Relaxed point defects in MgZnO2 (R-3m)

Each is one defect in a periodic cell, named by the atoms that it adds and removes. Nearby atoms may have rearranged, and its site needn't be the most stable one. Unless it was free, the lattice is the bulk crystal's, which may come from another functional.

O in place of one Zn atom (Mg20O41Zn19, charge +2), loosely relaxed in r2SCAN:
80
Lattice="0 1.7325 9.7501 -7.5021 -4.3313 4.875 7.5021 -4.3313 4.875" pbc="T T T"
Zn -1.505 -0.871 2.435
Zn 1.508 -0.858 2.409
O -4.526 -2.603 3.658
O 1.531 -2.609 3.673
O 4.509 -2.631 3.688
O -1.499 -2.541 3.744
O -0.011 0.003 3.733
Mg -3.106 -1.783 4.773
Mg 0.093 -1.773 4.792
Mg 3.046 -1.751 4.838
Mg -4.492 -4.334 4.882
Mg -1.509 -4.301 4.866
Mg 1.494 -4.317 4.887
Mg 4.473 -4.322 4.918
O 1.522 -0.89 6.009
O -6.005 -3.468 6.065
O 2.992 -3.456 6.073
O 6.001 -3.492 6.062
O -2.977 -3.404 6.058
O -0.025 -3.408 6.075
O -1.244 -0.724 6.243
O -0.318 -0.225 7.001
Zn 0.015 -5.256 7.31
Zn -3.006 -5.236 7.309
Zn 2.968 -5.216 7.299
Zn -4.511 -2.601 7.312
Zn 1.477 -2.587 7.333
Zn 4.482 -2.585 7.3
Zn -1.512 -2.746 7.399
O -2.98 -1.724 8.528
O -0.016 -6.962 8.565
O -1.512 -4.373 8.595
O 1.497 -4.354 8.569
O -4.5 -4.339 8.558
O 4.536 -4.332 8.621
O -0.029 -1.839 8.6
O 2.984 -1.737 8.563
Mg 1.485 -6.093 9.743
Mg 3.001 -3.471 9.744
Mg 6.014 -3.341 9.678
Mg -1.485 -0.871 9.722
Mg 1.474 -0.848 9.699
Mg 0.011 1.675 9.702
Mg -1.501 -6.109 9.757
Mg -3.023 -3.481 9.764
Mg 0.007 -3.532 9.788
Mg -6.022 -3.446 9.757
O -3.014 -5.208 10.933
O 0.004 -5.222 10.937
O 3.062 -5.204 10.93
O -4.513 -2.608 10.912
O -1.511 -2.594 10.928
O 1.504 -2.62 10.927
O 4.523 -2.637 10.939
O 0.004 -0.015 10.932
Zn 0.004 -6.938 12.166
Zn -4.596 -4.317 12.211
Zn -1.528 -4.315 12.187
Zn 1.469 -4.331 12.194
Zn -3.026 -1.752 12.166
Zn 0 -1.735 12.158
Zn 2.987 -1.721 12.165
Zn 4.373 -4.275 12.27
O 1.502 -6.051 13.421
O -1.518 -6.021 13.409
O 5.937 -3.486 13.433
O -2.991 -3.435 13.439
O -0.004 -3.426 13.439
O 2.976 -3.459 13.469
O -5.922 -3.428 13.497
Mg -3.008 -5.173 14.617
Mg 2.973 -5.206 14.649
Mg -0.001 -5.13 14.591
O -0.026 -6.822 15.723
O -4.488 -4.34 15.808
O -1.508 -4.3 15.801
O 1.484 -4.31 15.797
O 4.495 -4.343 15.807
Zn 1.438 -6.181 17.068
Zn -1.483 -6.1 17.055

O in place of one Zn atom (Mg20O41Zn19, charge -2), loosely relaxed in r2SCAN:
80
Lattice="0 1.7325 9.7501 -7.5021 -4.3313 4.875 7.5021 -4.3313 4.875" pbc="T T T"
Zn 1.518 -0.836 2.437
Zn -1.502 -0.855 2.451
O -4.508 -2.601 3.686
O -1.466 -2.555 3.745
O 1.537 -2.613 3.663
O 4.52 -2.596 3.697
O -0.006 0.004 3.727
Mg -3.084 -1.746 4.813
Mg -4.486 -4.313 4.889
Mg -1.468 -4.294 4.893
Mg 4.515 -4.329 4.924
Mg 0.137 -1.748 4.88
Mg 3.068 -1.747 4.854
O -2.023 -0.539 5.902
O 0.089 -3.552 6.042
O 3.039 -3.482 6.036
O 1.7 -0.929 5.973
O -6.003 -3.458 6.068
O 6.029 -3.459 6.079
O -2.974 -3.423 6.06
O -0.806 -1.1 6.472
Zn -2.969 -5.215 7.308
Zn 0.041 -5.22 7.303
Zn 2.966 -5.17 7.307
Zn -4.475 -2.571 7.317
Zn 4.457 -2.565 7.299
Zn 1.4 -2.451 7.322
Zn -1.441 -2.665 7.436
O -4.474 -4.319 8.543
O 4.46 -4.283 8.504
O -0.002 -6.931 8.574
O 1.501 -4.357 8.58
O -1.5 -4.349 8.593
O -2.992 -1.741 8.601
O 3.007 -1.705 8.579
O 0.067 -1.874 8.746
Mg 1.486 -6.08 9.742
Mg 6.017 -3.332 9.715
Mg -1.43 -0.859 9.683
Mg 1.485 -0.843 9.718
Mg 0.003 1.688 9.698
Mg -1.486 -6.085 9.751
Mg -6.044 -3.499 9.826
Mg -3.008 -3.474 9.777
Mg 0.032 -3.501 9.807
Mg 2.996 -3.448 9.75
O -2.951 -5.2 10.924
O -0.008 -5.207 10.928
O 2.909 -5.204 10.914
O -4.504 -2.612 10.932
O 4.462 -2.483 10.91
O -1.506 -2.604 10.97
O 1.532 -2.608 10.984
O 0.014 0.01 10.95
Zn 0.014 -6.925 12.181
Zn -4.637 -4.324 12.202
Zn -1.522 -4.32 12.193
Zn 1.51 -4.344 12.187
Zn -3.01 -1.735 12.187
Zn 0.009 -1.725 12.175
Zn 3.023 -1.706 12.169
Zn 4.488 -4.252 12.325
O 1.511 -6.067 13.44
O -1.503 -6.011 13.421
O 0.021 -3.451 13.437
O 3.003 -3.486 13.474
O -5.92 -3.412 13.521
O -2.975 -3.428 13.457
O 5.918 -3.415 13.537
Mg 0.014 -5.153 14.617
Mg -3.003 -5.143 14.624
Mg 1.545 -2.607 14.629
Mg 3.007 -5.223 14.659
O -0.009 -6.808 15.727
O 4.518 -4.36 15.834
O -4.494 -4.291 15.814
O -1.493 -4.285 15.804
O 1.534 -4.346 15.803
Zn -1.446 -6.202 17.055
Zn 1.425 -6.181 17.066

O in place of one Zn atom (Mg20O41Zn19, charge -4), loosely relaxed in r2SCAN:
80
Lattice="0 1.7325 9.7501 -7.5021 -4.3313 4.875 7.5021 -4.3313 4.875" pbc="T T T"
Zn -1.542 -0.819 2.492
Zn 1.495 -0.827 2.503
O -4.56 -2.617 3.652
O -1.537 -2.606 3.665
O 1.478 -2.559 3.683
O 4.499 -2.597 3.68
O 0.012 0.108 3.668
Mg -3.15 -1.745 4.763
Mg 2.998 -1.745 4.832
Mg -4.524 -4.313 4.892
Mg 1.495 -4.279 4.859
Mg -0.114 -1.57 5.077
O -1.923 -0.587 5.475
O 1.728 -0.784 5.894
O -0.012 -3.691 5.959
O -6.014 -3.453 6.047
O -3.015 -3.456 6.013
O 6.002 -3.45 6.039
O 2.997 -3.447 5.969
O -0.402 -1.431 6.982
Zn 2.878 -5.102 7.241
Zn 4.363 -2.544 7.229
Zn -3.02 -5.25 7.291
Zn 0.03 -5.208 7.277
Zn -1.52 -2.863 7.328
Zn -4.431 -2.493 7.297
Zn -1.907 -0.251 7.284
Zn 1.218 -2.254 7.523
O 4.332 -4.237 8.319
O -0.032 -6.932 8.547
O -4.45 -4.275 8.493
O -1.522 -4.376 8.611
O 1.44 -4.339 8.583
O -2.952 -1.752 8.607
O 2.961 -1.688 8.587
O 0.122 -1.837 9.216
Mg -1.516 -6.101 9.741
Mg 1.45 -6.087 9.713
Mg 6.003 -3.268 9.653
Mg 0.007 1.696 9.733
Mg -3.015 -3.471 9.777
Mg 3.052 -3.489 9.79
Mg -6.022 -3.428 9.769
Mg -1.431 -0.897 9.838
Mg 0.037 -3.547 9.898
Mg 1.532 -0.795 9.868
O 2.871 -5.275 10.841
O -0.031 -5.252 10.917
O -2.973 -5.21 10.899
O -4.503 -2.563 10.905
O 4.514 -2.443 10.86
O -1.573 -2.658 11.047
O 1.627 -2.667 11.101
O -0.004 0.085 11.06
Zn 0.011 -6.913 12.14
Zn -4.676 -4.303 12.19
Zn -1.531 -4.34 12.188
Zn 1.665 -4.343 12.224
Zn 3.098 -1.854 12.226
Zn -3.049 -1.721 12.181
Zn 0.029 -1.712 12.216
O -1.52 -5.98 13.394
O 1.526 -6.033 13.433
O -0.01 -3.48 13.402
O -5.945 -3.41 13.53
O -3.039 -3.448 13.456
O 2.963 -3.439 13.539
O 5.972 -3.389 13.573
Mg 3.054 -5.167 14.602
Mg -3.034 -5.139 14.6
Mg 0.018 -5.127 14.599
Mg -1.504 -2.59 14.572
Mg 4.482 -2.628 14.637
O -0.012 -6.789 15.712
O 1.525 -4.354 15.798
O 4.518 -4.355 15.812
O -4.499 -4.288 15.832
O -1.536 -4.309 15.787
Zn 1.421 -6.172 17.049
Zn -1.474 -6.144 17.021

O in place of one Zn atom (Mg20O41Zn19, charge -1, atomic moments summing to 0.9 μB), loosely relaxed in r2SCAN:
80
Lattice="0 1.7325 9.7501 -7.5021 -4.3313 4.875 7.5021 -4.3313 4.875" pbc="T T T"
Zn -1.5 -0.856 2.447
Zn 1.516 -0.837 2.428
O -4.501 -2.597 3.693
O -1.465 -2.554 3.748
O 1.536 -2.619 3.664
O 4.514 -2.601 3.702
O -0.01 -0.005 3.733
Mg -3.068 -1.751 4.81
Mg 0.131 -1.774 4.848
Mg 3.06 -1.744 4.846
Mg -4.489 -4.314 4.887
Mg -1.476 -4.306 4.884
Mg 4.503 -4.324 4.924
O -1.9 -0.59 5.945
O 1.651 -0.927 5.978
O -5.989 -3.451 6.072
O 0.052 -3.519 6.054
O 3.017 -3.475 6.056
O 6.021 -3.458 6.085
O -2.943 -3.405 6.077
O -0.695 -0.988 6.561
Zn -2.969 -5.229 7.312
Zn 0.036 -5.245 7.309
Zn 2.969 -5.194 7.312
Zn -4.47 -2.58 7.329
Zn 4.473 -2.57 7.303
Zn 1.462 -2.521 7.322
Zn -1.423 -2.709 7.432
O -4.481 -4.325 8.548
O 0 -6.937 8.581
O -1.5 -4.361 8.601
O 1.509 -4.354 8.58
O 4.488 -4.293 8.551
O -2.974 -1.737 8.578
O 2.997 -1.709 8.573
O 0.027 -1.88 8.697
Mg 1.5 -6.08 9.746
Mg 2.997 -3.445 9.749
Mg 6.013 -3.315 9.702
Mg -1.46 -0.842 9.694
Mg 1.478 -0.829 9.703
Mg -0.002 1.683 9.692
Mg -1.49 -6.089 9.755
Mg -6.045 -3.482 9.807
Mg -3.012 -3.476 9.774
Mg 0.022 -3.514 9.805
O -2.977 -5.198 10.932
O 0.008 -5.209 10.933
O 2.978 -5.181 10.933
O -4.508 -2.61 10.925
O 1.515 -2.594 10.948
O 4.466 -2.511 10.913
O 0.007 0.004 10.939
O -1.509 -2.599 10.956
Zn 0.021 -6.929 12.177
Zn -4.629 -4.318 12.201
Zn -1.528 -4.313 12.192
Zn 1.502 -4.334 12.189
Zn -3.017 -1.739 12.182
Zn 0.003 -1.727 12.165
Zn 3.016 -1.698 12.166
Zn 4.448 -4.234 12.313
O 1.512 -6.06 13.431
O -1.51 -6.007 13.413
O 0.014 -3.446 13.434
O 2.982 -3.473 13.473
O -5.923 -3.412 13.51
O -2.981 -3.422 13.456
O 5.898 -3.414 13.522
Mg 0.01 -5.152 14.612
Mg -3.007 -5.143 14.625
Mg 1.525 -2.609 14.632
Mg 2.995 -5.216 14.656
O -0.018 -6.811 15.718
O 4.501 -4.352 15.84
O -4.491 -4.293 15.814
O -1.497 -4.289 15.805
O 1.519 -4.335 15.805
Zn -1.446 -6.192 17.058
Zn 1.416 -6.185 17.059

O in place of one Zn atom (Mg20O41Zn19, charge -3, atomic moments summing to 0.9 μB), loosely relaxed in r2SCAN:
80
Lattice="0 1.7325 9.7501 -7.5021 -4.3313 4.875 7.5021 -4.3313 4.875" pbc="T T T"
Zn -1.517 -0.856 2.439
Zn 1.489 -0.856 2.478
O -1.516 -2.612 3.647
O -4.534 -2.616 3.661
O 1.496 -2.574 3.674
O 4.501 -2.583 3.693
O 0.023 0.066 3.665
Mg -3.107 -1.736 4.746
Mg 3.003 -1.743 4.846
Mg -4.49 -4.319 4.883
Mg 1.502 -4.276 4.868
Mg 4.482 -4.344 4.899
Mg -0.095 -1.578 5.081
O -1.805 -0.69 5.571
O -3.002 -3.454 6.018
O 0.013 -3.501 6.024
O 3 -3.452 6.004
O 1.646 -0.87 5.953
O -5.993 -3.46 6.055
O 6.012 -3.451 6.058
O -0.669 -1.162 7.242
Zn -3.004 -5.258 7.312
Zn 0.043 -5.198 7.302
Zn 2.923 -5.13 7.269
Zn -1.605 -2.795 7.329
Zn -4.505 -2.555 7.306
Zn 4.405 -2.557 7.263
Zn 1.243 -2.31 7.371
O 4.395 -4.261 8.399
O -4.473 -4.304 8.534
O -0.01 -6.933 8.568
O -1.508 -4.356 8.592
O 1.477 -4.382 8.593
O -3.033 -1.75 8.597
O 3.025 -1.689 8.59
O 0.227 -1.897 9.006
Mg -1.375 -0.877 9.612
Mg -1.507 -6.096 9.747
Mg 1.487 -6.091 9.735
Mg 3.005 -3.462 9.743
Mg 6.021 -3.333 9.673
Mg 0.002 1.688 9.706
Mg -6.031 -3.455 9.791
Mg -3.016 -3.468 9.777
Mg 1.562 -0.815 9.818
Mg 0.038 -3.553 9.861
O -2.978 -5.199 10.911
O -0.008 -5.238 10.933
O 2.952 -5.232 10.891
O -4.509 -2.594 10.921
O 4.52 -2.532 10.904
O -1.518 -2.64 10.968
O 0.013 0.037 10.967
O 1.594 -2.649 11.065
Zn 4.917 -4.423 12.129
Zn -3.01 -1.726 12.145
Zn 0.002 -6.921 12.156
Zn -4.644 -4.321 12.201
Zn -1.522 -4.322 12.194
Zn 1.608 -4.337 12.222
Zn 3.066 -1.801 12.225
Zn 0.018 -1.704 12.191
O -1.5 -5.999 13.416
O 1.511 -6.042 13.436
O 0.003 -3.451 13.44
O 2.992 -3.458 13.493
O -5.918 -3.418 13.531
O -2.997 -3.448 13.451
O 5.916 -3.367 13.536
Mg -2.987 -5.161 14.622
Mg 3.028 -5.174 14.625
Mg 0.024 -5.137 14.608
Mg -1.484 -2.57 14.59
O 0.007 -6.794 15.716
O 4.516 -4.354 15.806
O -4.47 -4.31 15.827
O -1.494 -4.28 15.802
O 1.516 -4.31 15.795
Zn -1.423 -6.179 17.048
Zn 1.441 -6.175 17.063

Mg in place of one O atom (Mg21O39Zn20, charge +2), loosely relaxed in r2SCAN:
80
Lattice="0 1.7325 9.7501 -7.5021 -4.3313 4.875 7.5021 -4.3313 4.875" pbc="T T T"
Mg 0.028 -0.001 2.193
Zn 1.973 -1.169 2.603
Zn -1.947 -1.138 2.584
O -1.517 -2.664 3.745
O -4.492 -2.582 3.709
O 4.488 -2.587 3.711
O 1.511 -2.675 3.755
Mg -1.508 -4.357 4.903
Mg 1.504 -4.361 4.907
Mg -4.52 -4.332 4.89
Mg 4.512 -4.335 4.893
Mg -0.002 -1.816 4.919
Mg -3.039 -1.757 4.976
Mg 3.043 -1.76 4.985
O -6.042 -3.458 6.047
O -1.488 -0.879 6.033
O 1.49 -0.883 6.033
O -3.027 -3.487 6.093
O -0.002 -3.501 6.089
O 3.027 -3.485 6.099
O 6.055 -3.469 6.066
Zn -2.872 -5.18 7.331
Zn 2.875 -5.181 7.336
Zn -4.528 -2.613 7.325
Zn -1.503 -2.595 7.337
Zn 1.494 -2.595 7.341
Zn 4.522 -2.61 7.339
Zn -0.001 -0.029 7.282
Zn 0.001 -5.184 7.35
O -0.004 -6.912 8.542
O -4.452 -4.335 8.625
O -1.494 -4.315 8.594
O 1.489 -4.311 8.595
O 4.458 -4.333 8.628
O -3.003 -1.739 8.566
O -0.004 -1.712 8.579
O 2.997 -1.735 8.567
Mg -1.506 -0.852 9.746
Mg 1.498 -0.85 9.747
Mg -1.49 -6.053 9.759
Mg 1.488 -6.051 9.757
Mg -5.956 -3.459 9.789
Mg -2.982 -3.453 9.76
Mg 2.979 -3.453 9.76
Mg 5.958 -3.458 9.792
Mg -0.004 -3.427 9.752
O -0.001 -5.112 10.884
O -4.498 -2.61 10.938
O -1.508 -2.553 10.944
O 1.502 -2.553 10.946
O 4.497 -2.613 10.942
O -0.006 0.049 10.926
O -2.969 -5.195 10.973
O 2.97 -5.19 10.968
Zn -4.518 -4.361 12.205
Zn 4.513 -4.371 12.206
Zn -1.566 -4.203 12.198
Zn 1.557 -4.215 12.196
Zn -3.083 -1.824 12.201
Zn 3.081 -1.839 12.2
Zn -0.005 -1.706 12.186
Zn -0.013 -6.366 12.313
O -5.989 -3.464 13.412
O -0.004 -3.502 13.443
O 5.982 -3.462 13.416
O -1.53 -6.052 13.504
O 1.524 -6.052 13.494
O -3.017 -3.465 13.471
O 3.01 -3.467 13.472
Mg -3.011 -5.199 14.63
Mg 3.009 -5.199 14.627
Mg -0.001 -5.18 14.715
O 0.002 -6.963 15.789
O -4.46 -4.357 15.764
O 4.455 -4.358 15.773
O -1.5 -4.342 15.826
O 1.498 -4.343 15.825
Zn -1.511 -6.067 17.051
Zn 1.511 -6.065 17.052
Mg -0.001 -6.928 19.285

Mg in place of one O atom (Mg21O39Zn20, charge +4), relaxed in r2SCAN:
80
Lattice="0 1.7325 9.7501 -7.5021 -4.3313 4.875 7.5021 -4.3313 4.875" pbc="T T T"
Zn -1.613 -1.001 2.367
Zn 1.604 -0.992 2.367
O -4.486 -2.641 3.717
O -1.472 -2.587 3.698
O 1.469 -2.588 3.696
O 4.48 -2.641 3.724
Mg -2.964 -1.785 4.87
Mg 2.96 -1.782 4.879
Mg -1.535 -4.387 4.951
Mg 1.52 -4.388 4.952
Mg -0.003 -1.941 4.989
O -1.451 -0.902 5.991
O 1.448 -0.906 5.998
O -6.036 -3.566 6.099
O -0.005 -3.554 6.132
O 6.023 -3.569 6.096
O -3.001 -3.507 6.088
O 2.992 -3.51 6.091
Zn -2.977 -5.229 7.317
Zn 2.97 -5.244 7.311
Zn -4.507 -2.655 7.293
Zn -1.498 -2.676 7.345
Zn 1.49 -2.668 7.341
Zn 4.496 -2.656 7.283
Zn 0.004 -0.076 7.326
Zn -0.002 -5.245 7.369
O -3.034 -1.762 8.55
O 3.029 -1.758 8.545
O -0.005 -7.006 8.567
O -4.608 -4.359 8.559
O -1.527 -4.382 8.583
O 1.521 -4.382 8.578
O 4.61 -4.35 8.555
O -0.007 -1.778 8.581
Mg 3.036 -3.493 9.626
Mg -1.538 -6.12 9.713
Mg 1.53 -6.121 9.711
Mg -3.034 -3.499 9.664
Mg -0.003 1.643 9.723
Mg -0.004 -3.534 9.751
Mg -1.503 -0.933 9.763
Mg 1.497 -0.925 9.752
Mg -5.894 -3.455 9.873
Mg 5.884 -3.447 9.87
O -0.004 -5.37 10.826
O -3.062 -5.278 10.876
O 3.061 -5.287 10.862
O -1.499 -2.654 10.931
O 1.488 -2.635 10.91
O -4.459 -2.659 10.968
O 4.44 -2.662 10.972
O -0.003 -0.023 11.001
Mg -0.015 -7.103 11.996
Zn 2.168 -4.074 11.997
Zn -2.06 -4.159 12.052
Zn -4.657 -4.414 12.209
Zn 4.692 -4.433 12.213
Zn -0.004 -1.769 12.216
Zn -3.055 -1.705 12.215
Zn 3.057 -1.661 12.222
Zn 0.087 -4.85 12.599
O 1.382 -6.182 13.421
O -1.377 -6.145 13.409
O -6.006 -3.519 13.46
O -3.03 -3.479 13.534
O 6 -3.521 13.465
O 3.018 -3.478 13.555
O -0.011 -3.352 13.611
Mg -3.009 -5.229 14.642
Mg 2.996 -5.237 14.644
Mg -4.507 -2.637 14.652
Mg 4.499 -2.643 14.656
Mg -0.017 -5.317 14.939
O -0.009 -7.089 15.79
O -4.49 -4.387 15.799
O 4.482 -4.397 15.804
O -1.531 -4.427 15.863
O 1.51 -4.43 15.856
Zn -1.532 -6.113 17.149
Zn 1.523 -6.112 17.143

Mg in place of one O atom (Mg21O39Zn20, charge -2), loosely relaxed in r2SCAN:
80
Lattice="0 1.7325 9.7501 -7.5021 -4.3313 4.875 7.5021 -4.3313 4.875" pbc="T T T"
Mg -0.034 -0.014 1.998
Zn -1.885 -1.077 2.792
Zn 1.801 -1.077 2.847
O -4.493 -2.579 3.692
O 4.491 -2.578 3.678
O -1.62 -2.808 3.856
O 1.656 -2.816 3.876
Mg 0.01 -1.841 4.827
Mg -3.087 -1.781 5.011
Mg 3.102 -1.798 5.019
O 6.071 -3.49 5.659
O -6.034 -3.473 5.784
O -1.479 -0.882 5.971
O 1.505 -0.895 6.002
O -3.058 -3.481 6.146
O 0.008 -3.498 6.102
O 3.087 -3.497 6.159
Zn 0.001 -0.06 7.203
Zn 4.862 -2.805 7.272
Zn -4.74 -2.719 7.3
Zn -1.518 -2.606 7.332
Zn 1.55 -2.6 7.347
Zn -2.968 -5.171 7.376
Zn 2.943 -5.168 7.387
Zn -0.002 -5.142 7.359
O 0.022 -6.875 8.424
O -0.003 -1.764 8.508
O -1.457 -4.313 8.637
O 1.449 -4.308 8.642
O -2.953 -1.734 8.581
O 2.932 -1.711 8.616
O -4.29 -4.328 8.716
O 4.255 -4.346 8.765
Mg -1.452 -6.047 9.738
Mg -5.939 -3.455 9.711
Mg 5.924 -3.438 9.701
Mg -1.504 -0.833 9.695
Mg 1.493 -0.821 9.706
Mg 1.462 -6.052 9.764
Mg -2.923 -3.434 9.802
Mg -0.005 -3.416 9.807
Mg 2.911 -3.414 9.813
O -0.005 0.075 10.539
O -4.454 -2.614 10.94
O -2.928 -5.236 11.01
O 2.934 -5.215 11.021
O 0.003 -5.137 10.973
O 4.446 -2.594 10.95
O -1.474 -2.545 10.971
O 1.453 -2.529 10.981
Zn -0.02 -1.324 12.12
Zn -4.451 -4.41 12.19
Zn 4.46 -4.394 12.173
Zn -3.021 -1.787 12.227
Zn 3.011 -1.78 12.231
Zn -1.498 -4.231 12.259
Zn 1.481 -4.228 12.256
Zn -0.032 -6.551 12.554
O -5.957 -3.474 13.278
O 5.963 -3.494 13.254
O -3.057 -3.466 13.496
O 0.001 -3.514 13.537
O 3.047 -3.485 13.484
O -1.627 -5.852 13.614
O 1.62 -5.922 13.569
Mg -4.534 -2.614 14.625
Mg 4.53 -2.632 14.604
Mg -3.099 -5.177 14.673
Mg 3.073 -5.195 14.653
Mg -1.515 -2.674 14.692
Mg 1.518 -2.682 14.692
Mg -0.009 -5.158 14.756
O -0.003 -6.963 15.741
O 4.484 -4.363 15.801
O -4.512 -4.328 15.838
O -1.531 -4.311 15.883
O 1.528 -4.326 15.861
Zn -1.562 -6.057 17.022
Zn 1.566 -6.061 17.017
Mg 0.003 -6.925 19.104

Mg in place of one O atom (Mg21O39Zn20, charge +3, atomic moments summing to 0.5 μB), loosely relaxed in r2SCAN:
80
Lattice="0 1.7325 9.7501 -7.5021 -4.3313 4.875 7.5021 -4.3313 4.875" pbc="T T T"
Zn -1.527 -0.965 2.427
Zn 1.516 -0.956 2.429
O -4.494 -2.645 3.715
O -1.492 -2.629 3.704
O 1.489 -2.63 3.702
O 4.49 -2.645 3.721
Mg -1.529 -4.377 4.942
Mg 1.515 -4.38 4.945
Mg -0.004 -1.893 4.941
Mg -2.974 -1.787 4.87
Mg 2.969 -1.785 4.879
O -1.462 -0.909 6.005
O 1.457 -0.911 6.011
O -6.023 -3.546 6.073
O -3 -3.503 6.086
O -0.005 -3.537 6.115
O 2.989 -3.508 6.089
O 6.012 -3.549 6.07
Zn -2.995 -5.226 7.321
Zn 2.984 -5.243 7.314
Zn -4.507 -2.656 7.292
Zn -1.492 -2.67 7.335
Zn 1.484 -2.662 7.331
Zn 4.492 -2.662 7.279
Zn 0.004 -0.073 7.325
Zn -0.003 -5.234 7.369
O -0.004 -7.004 8.551
O -4.56 -4.363 8.56
O -1.523 -4.38 8.581
O 1.516 -4.378 8.576
O 4.56 -4.355 8.555
O -3.025 -1.758 8.558
O -0.007 -1.781 8.579
O 3.024 -1.753 8.552
Mg 3.032 -3.492 9.634
Mg -1.527 -6.131 9.719
Mg 1.519 -6.13 9.72
Mg -3.033 -3.499 9.673
Mg -0.005 -3.537 9.749
Mg -0.002 1.65 9.725
Mg -5.935 -3.48 9.821
Mg 5.924 -3.475 9.818
Mg -1.499 -0.928 9.776
Mg 1.492 -0.919 9.764
O -0.006 -5.37 10.807
O -3.061 -5.277 10.878
O 3.057 -5.28 10.867
O -1.503 -2.669 10.942
O 1.492 -2.647 10.918
O -4.479 -2.661 10.958
O 4.457 -2.665 10.963
O -0.003 -0.061 10.96
Zn 2.172 -4.077 12.019
Mg -0.013 -7.193 12.067
Zn -2.058 -4.182 12.072
Zn -4.662 -4.405 12.201
Zn 4.7 -4.425 12.209
Zn -0.005 -1.778 12.22
Zn -3.051 -1.698 12.217
Zn 3.056 -1.645 12.222
Zn 0.091 -4.885 12.566
O -1.406 -6.105 13.402
O 1.414 -6.142 13.422
O -6.011 -3.521 13.457
O -3.041 -3.481 13.535
O 6.006 -3.522 13.463
O 3.033 -3.479 13.563
O -0.009 -3.391 13.603
Mg -3.014 -5.23 14.651
Mg 3.001 -5.238 14.653
Mg -4.516 -2.641 14.662
Mg 4.511 -2.647 14.668
Mg -0.016 -5.29 14.919
O -0.012 -7.059 15.801
O -4.515 -4.378 15.821
O 4.506 -4.39 15.83
O -1.533 -4.411 15.86
O 1.511 -4.415 15.856
Zn -1.523 -6.117 17.134
Zn 1.517 -6.117 17.13

Mg in place of one O atom (Mg21O39Zn20, charge -1, atomic moments summing to 0.7 μB), loosely relaxed in r2SCAN:
80
Lattice="0 1.7325 9.7501 -7.5021 -4.3313 4.875 7.5021 -4.3313 4.875" pbc="T T T"
Mg -0.028 -0.021 2.082
Zn -1.906 -1.068 2.792
Zn 1.897 -1.03 2.769
O -4.492 -2.587 3.697
O 4.489 -2.585 3.691
O -1.578 -2.815 3.804
O 1.558 -2.773 3.783
Mg -0.012 -1.811 4.825
Mg -3.086 -1.776 5.001
Mg 3.082 -1.773 4.997
O -6.053 -3.464 5.82
O 6.054 -3.447 5.804
O -1.502 -0.889 6.001
O 1.496 -0.892 5.997
O -3.046 -3.488 6.125
O -0.001 -3.493 6.088
O 3.04 -3.481 6.116
Zn 0.001 -0.043 7.217
Zn 0.003 -5.158 7.349
Zn -4.658 -2.698 7.313
Zn 4.673 -2.719 7.306
Zn -1.513 -2.595 7.337
Zn 1.516 -2.595 7.336
Zn -2.919 -5.18 7.364
Zn 2.92 -5.175 7.366
O 0.003 -6.893 8.445
O 0 -1.739 8.528
O -1.451 -4.315 8.622
O 1.449 -4.312 8.626
O -2.959 -1.723 8.59
O 2.954 -1.722 8.596
O -4.26 -4.325 8.715
O 4.241 -4.315 8.724
Mg -1.469 -6.049 9.747
Mg -5.927 -3.463 9.706
Mg 5.926 -3.475 9.702
Mg -1.491 -0.83 9.733
Mg 1.494 -0.831 9.727
Mg 1.47 -6.056 9.751
Mg -2.919 -3.425 9.806
Mg -0.001 -3.419 9.784
Mg 2.912 -3.424 9.813
O 0.013 0.036 10.686
O 0.001 -5.129 10.945
O -4.465 -2.608 10.949
O -2.943 -5.215 11.01
O 2.94 -5.214 11.016
O -1.473 -2.557 10.964
O 1.47 -2.553 10.969
O 4.465 -2.605 10.951
Zn -0.014 -1.519 12.149
Zn -4.478 -4.39 12.193
Zn 4.478 -4.383 12.196
Zn -1.521 -4.233 12.246
Zn 1.52 -4.221 12.25
Zn -3.034 -1.791 12.228
Zn 3.031 -1.781 12.226
Zn 0.027 -6.464 12.439
O -5.974 -3.48 13.317
O 5.977 -3.48 13.324
O -1.6 -5.962 13.545
O -3.044 -3.484 13.495
O -0.002 -3.52 13.5
O 3.041 -3.463 13.492
O 1.612 -5.94 13.558
Mg -4.537 -2.612 14.631
Mg 4.538 -2.61 14.636
Mg -3.064 -5.199 14.655
Mg 0.001 -5.179 14.735
Mg 3.064 -5.186 14.659
Mg -1.514 -2.667 14.685
Mg 1.509 -2.65 14.675
O -0.004 -6.979 15.729
O -4.493 -4.342 15.827
O -1.521 -4.338 15.846
O 1.516 -4.326 15.849
O 4.485 -4.348 15.816
Zn -1.545 -6.071 17.026
Zn 1.548 -6.068 17.025
Mg 0.005 -6.921 19.172
